Relaxed structures from a DFT study of the aqueous cleavage of the Si-O bond of Si(OH)3-OCH3 (a cluster model of deposited SiO2) by water; 3 further explicit waters

They can include metastable forms and fragments. Learned potentials proposed many of the starting structures.

The reactants' complex (1 C, 14 H, 8 O and 1 Si atoms, singlet), relaxed in B3LYP-D4 in a continuum of water:
24
pbc="F F F"
C 2.522 0.553 -0.491
O 1.178 1.008 -0.29
Si 0.017 1.027 -1.467
O -1.322 1.627 -0.775
O 0.471 1.986 -2.717
O -0.154 -0.446 -2.13
O -1.049 -1.437 1.822
O 0.49 0.717 2.337
O -2.977 -0.044 0.48
O -0.016 -2.524 -0.463
H 2.538 -0.524 -0.722
H 3.002 1.108 -1.312
H 3.082 0.73 0.438
H -1.954 1.007 -0.31
H 0.522 2.942 -2.573
H -0.096 -1.241 -1.527
H -1.226 -1.967 2.614
H -0.483 -0.673 2.115
H -0.043 1.475 2.621
H 0.73 0.909 1.398
H -2.369 -0.63 0.995
H -3.425 -0.63 -0.149
H 0.906 -2.78 -0.306
H -0.346 -2.195 0.41

The products' complex (1 C, 14 H, 8 O and 1 Si atoms, singlet), relaxed in B3LYP-D4 in a continuum of water:
24
pbc="F F F"
C 2.463 -1.273 1.121
O 1.275 -0.61 0.686
Si -0.335 0.996 -2.182
O -0.253 1.764 -3.624
O 1.189 0.749 -1.64
O -1.183 2.018 -1.228
O -2.14 0.711 0.982
O -1.126 -0.429 -2.374
O 0.204 1.236 2.337
O -1.13 -1.677 0.064
H 2.289 -1.81 2.068
H 3.287 -0.553 1.258
H 2.747 -1.998 0.346
H 0.336 1.408 -4.304
H 1.294 0.238 -0.794
H -1.602 1.626 -0.423
H -1.982 -0.233 0.744
H -3.063 0.773 1.271
H 0.977 0.052 1.364
H -1.183 -1.008 -1.576
H 0.156 0.989 3.272
H -0.711 1.118 1.99
H -1.307 -2.604 0.283
H -0.204 -1.483 0.358

An intermediate (1 C, 14 H, 8 O and 1 Si atoms, singlet), relaxed in B3LYP-D4 in a continuum of water:
24
pbc="F F F"
C 1.615 -2.668 0.244
O 0.497 -1.803 0.386
Si 0.137 -0.509 -0.659
O -0.233 -1.345 -2.047
O 1.608 0.239 -0.561
O -1.129 0.089 0.24
O -0.975 2.55 1.48
O -1.389 -1.838 2.288
O -0.326 1.112 -1.962
O -0.104 3.537 -0.894
H 2.56 -2.128 0.42
H 1.527 -3.478 0.984
H 1.654 -3.119 -0.763
H -0.269 -2.306 -1.929
H 1.786 0.966 -1.173
H -1.372 -0.477 1.006
H -0.288 2.489 2.161
H -1.023 1.649 1.081
H -0.585 -2.015 1.74
H -1.052 -1.52 3.139
H -1.194 1.018 -2.384
H -0.731 4.193 -1.236
H -0.295 2.041 -1.585
H -0.417 3.325 0.022

An intermediate (1 C, 14 H, 8 O and 1 Si atoms, singlet), relaxed in B3LYP-D4 in a continuum of water:
24
pbc="F F F"
C -1.435 1.364 -0.796
O -1.007 0.213 -0.087
Si -0.084 0.32 1.425
O -1.423 0.889 2.285
O 0.848 0.278 2.916
O 0.274 -1.343 1.203
O 2.178 0.373 -1.534
O 1.239 -1.973 -1.067
O -1.176 -1.729 -1.844
O 0.991 1.416 0.683
H -0.632 1.764 -1.44
H -2.289 1.095 -1.438
H -1.761 2.173 -0.119
H -2.225 0.982 1.753
H 0.557 0.928 3.569
H 0.749 -1.707 1.966
H 1.745 0.842 -0.771
H 1.663 -1.08 -1.354
H 0.328 -2.01 -1.54
H 0.931 -1.788 -0.097
H -1.752 -2.453 -1.552
H -1.214 -1.033 -1.117
H 1.69 1.7 1.29
H 1.805 0.779 -2.332

An intermediate (1 C, 14 H, 8 O and 1 Si atoms, singlet), relaxed in B3LYP-D4 in a continuum of water:
24
pbc="F F F"
C -1.332 1.476 -1.121
O -1.159 0.319 -0.293
Si -0.246 0.359 1.552
O -1.685 0.991 2.085
O 0.544 0.421 3.057
O -0.156 -1.287 1.263
O 2.242 0.451 -1.475
O 1.504 -2.153 -0.873
O -0.929 -1.682 -2.004
O 0.869 1.32 0.765
H -0.413 1.693 -1.686
H -2.166 1.302 -1.816
H -1.572 2.329 -0.474
H -2.419 0.96 1.456
H -0.001 0.202 3.825
H 0.185 -1.776 2.027
H 1.76 0.818 -0.697
H 1.89 -1.286 -1.142
H -0.035 -2.007 -1.727
H 1.023 -1.933 -0.047
H -1.535 -2.419 -1.833
H -1.067 -0.495 -0.874
H 1.529 1.698 1.367
H 3.168 0.698 -1.336
